Relaxed structures: P63mc AlN(0001)A on R-3m Ca2Pt3O8(0001)

4 cells of AlN(0001)A on 1 of Ca2Pt3O8(0001), with [2-1-10] along [1-210]; the film is strained by +0.4% and +0.4% in the plane and −0.2% along its normal. The learned potential PET-MAD placed the film on the substrate, for up to three pairs of terminations. DFT then relaxed up to 6 Å on each side of the interface, with the rest of the substrate held and the rest of the film rigid, and the same atoms of each slab alone.

The interface (36 Al, 10 Ca, 36 N, 40 O and 15 Pt atoms), relaxed in r2SCAN+rVV10:
137
Lattice="6.2275 0 0 -3.1138 5.3932 0 0 0 60.48" pbc="T T F"
Ca 6.223 0.005 7.048
O 1.746 1.011 7.692
O 4.475 1.016 7.689
O 3.114 3.379 7.691
O 0.001 3.599 7.768
Pt 3.113 0.012 8.757
Pt 1.563 2.697 8.757
Pt 4.664 2.698 8.756
O 3.111 1.802 9.745
O -0.001 1.978 9.832
O -1.403 4.41 9.835
O 1.402 4.41 9.833
Ca 0 0.002 11.016
Ca 0 3.596 11.623
O 0 1.61 12.77
O -1.72 4.588 12.77
O 1.72 4.588 12.77
O 3.114 1.798 12.897
Pt 1.557 0.899 13.861
Pt 4.671 0.899 13.861
Pt 3.114 3.595 13.861
O 0 0 14.825
O 3.114 0.188 14.953
O 1.72 2.603 14.953
O 4.508 2.603 14.953
Ca 0 3.595 16.086
Ca 3.114 1.798 16.739
O -1.394 2.791 17.873
O 1.394 2.791 17.873
O 0 5.205 17.873
O 0 0 18
Pt 0 1.798 18.964
Pt -1.557 4.494 18.964
Pt 1.557 4.494 18.964
O 0 3.595 19.928
O 1.394 0.805 20.056
O 4.833 0.805 20.056
O 3.114 3.783 20.056
Ca 3.114 1.798 21.189
Ca 0 0 21.842
O 1.72 0.993 22.976
O 4.508 0.993 22.976
O 3.114 3.408 22.976
O 0 3.595 23.103
Pt 3.114 0 24.067
Pt -1.557 2.697 24.067
Pt 1.557 2.697 24.067
O 3.114 1.798 25.031
O 0 1.986 25.159
O -1.394 4.4 25.159
O 1.394 4.4 25.159
Ca 3.114 5.372 26.239
Ca 0 3.526 26.999
O -1.85 4.374 27.967
O 1.851 4.374 27.967
O 0 1.558 28.147
O 3.114 1.57 28.127
Pt 1.553 0.648 29.065
Pt 4.675 0.648 29.065
Pt 3.114 3.33 29.143
O 0 4.952 29.589
O 3.114 5.126 30.115
O 1.73 2.3 30.238
O 4.498 2.3 30.238
Ca -0.001 4.864 31.696
Al 1.627 2.237 32.106
Al 4.6 2.236 32.106
Al 3.113 4.946 32.216
N 0 1.373 32.582
N 3.114 1.404 32.72
N -1.69 3.959 32.685
N 1.689 3.959 32.685
Al -1.562 4.024 34.545
Al 1.561 4.024 34.544
Al 3.113 1.325 34.554
Al 0 1.355 34.561
N 0 4.916 35.143
N 3.113 4.95 35.138
N 1.551 2.23 35.156
N 4.676 2.23 35.155
Al 1.555 2.233 37.042
Al 4.672 2.232 37.042
Al 0 4.927 37.033
Al 3.113 4.934 37.036
N 0 1.334 37.635
N 3.113 1.334 37.635
N -1.557 4.031 37.635
N 1.557 4.031 37.635
Al 0 1.334 39.534
Al 3.113 1.334 39.534
Al -1.557 4.031 39.534
Al 1.557 4.031 39.534
N 1.557 2.233 40.115
N 4.67 2.233 40.115
N 0 4.93 40.115
N 3.113 4.93 40.115
Al 1.556 2.233 42.014
Al 4.67 2.233 42.014
Al 0 4.93 42.014
Al 3.113 4.93 42.014
N 0 1.334 42.596
N 3.113 1.334 42.596
N -1.557 4.031 42.596
N 1.557 4.031 42.596
Al 0 1.334 44.494
Al 3.113 1.334 44.494
Al -1.557 4.031 44.494
Al 1.557 4.031 44.494
N 1.557 2.233 45.076
N 4.67 2.233 45.076
N 0 4.93 45.076
N 3.113 4.93 45.076
Al 1.556 2.233 46.974
Al 4.67 2.233 46.974
Al 0 4.93 46.974
Al 3.113 4.93 46.974
N 0 1.334 47.556
N 3.113 1.334 47.556
N -1.557 4.031 47.556
N 1.557 4.031 47.556
Al 0 1.333 49.434
Al 3.113 1.319 49.451
Al -1.546 4.036 49.45
Al 1.545 4.035 49.451
N 1.566 2.236 49.982
N 4.661 2.237 49.981
N 3.114 4.918 49.982
N -0.001 4.928 50.188
Al 1.469 2.179 51.847
Al 4.757 2.181 51.845
Al 3.114 5.031 51.846
Al -0.001 4.928 52.199
N -0.002 1.334 52.353
N 3.114 1.459 52.6
N -1.668 3.965 52.599
N 1.668 3.964 52.599
Al 3.114 3.13 53.437

The strained slab of P63mc AlN(0001)A alone (36 Al and 36 N atoms), relaxed in r2SCAN+rVV10:
72
Lattice="6.2275 0 0 -3.1138 5.3932 0 0 0 34.56" pbc="T T F"
Al 1.593 2.243 6.781
Al 4.635 2.24 6.779
Al 3.112 4.873 6.781
N 0 1.32 6.992
N 3.113 1.364 7.015
N -1.594 3.996 7.015
N 1.591 3.998 7.016
Al 3.114 1.274 8.864
Al -1.516 4.04 8.864
Al 1.516 4.041 8.863
Al 0 1.32 8.981
N 1.556 2.219 9.478
N 4.672 2.219 9.479
N 0 4.916 9.533
N 3.114 4.917 9.479
Al 1.562 2.222 11.381
Al 4.667 2.221 11.381
Al 0.001 4.916 11.395
Al 3.114 4.911 11.381
N 0.001 1.32 11.976
N 3.114 1.32 11.976
N -1.556 4.017 11.976
N 1.558 4.017 11.976
Al 0.001 1.32 13.875
Al 3.114 1.32 13.875
Al -1.556 4.017 13.875
Al 1.557 4.017 13.875
N 1.558 2.219 14.457
N 4.671 2.219 14.457
N 0.001 4.916 14.457
N 3.114 4.916 14.457
Al 1.557 2.219 16.355
Al 4.671 2.219 16.355
Al 0.001 4.916 16.355
Al 3.114 4.916 16.355
N 0.001 1.32 16.937
N 3.114 1.32 16.937
N -1.556 4.017 16.937
N 1.558 4.017 16.937
Al 0.001 1.32 18.835
Al 3.114 1.32 18.835
Al -1.556 4.017 18.835
Al 1.557 4.017 18.835
N 1.558 2.219 19.417
N 4.671 2.219 19.417
N 0.001 4.916 19.417
N 3.114 4.916 19.417
Al 1.557 2.219 21.316
Al 4.671 2.219 21.316
Al 0.001 4.916 21.316
Al 3.114 4.916 21.316
N 0.001 1.32 21.897
N 3.114 1.32 21.897
N -1.556 4.017 21.897
N 1.558 4.017 21.897
Al 0.001 1.319 23.775
Al 3.114 1.306 23.792
Al -1.545 4.022 23.792
Al 1.546 4.022 23.793
N 1.567 2.223 24.323
N 4.662 2.223 24.322
N 3.115 4.904 24.323
N 0 4.914 24.529
Al 1.47 2.165 26.188
Al 4.758 2.167 26.186
Al 3.114 5.017 26.187
Al 0 4.914 26.541
N -0.001 1.32 26.694
N 3.115 1.445 26.942
N -1.667 3.951 26.941
N 1.669 3.95 26.941
Al 3.115 3.116 27.779
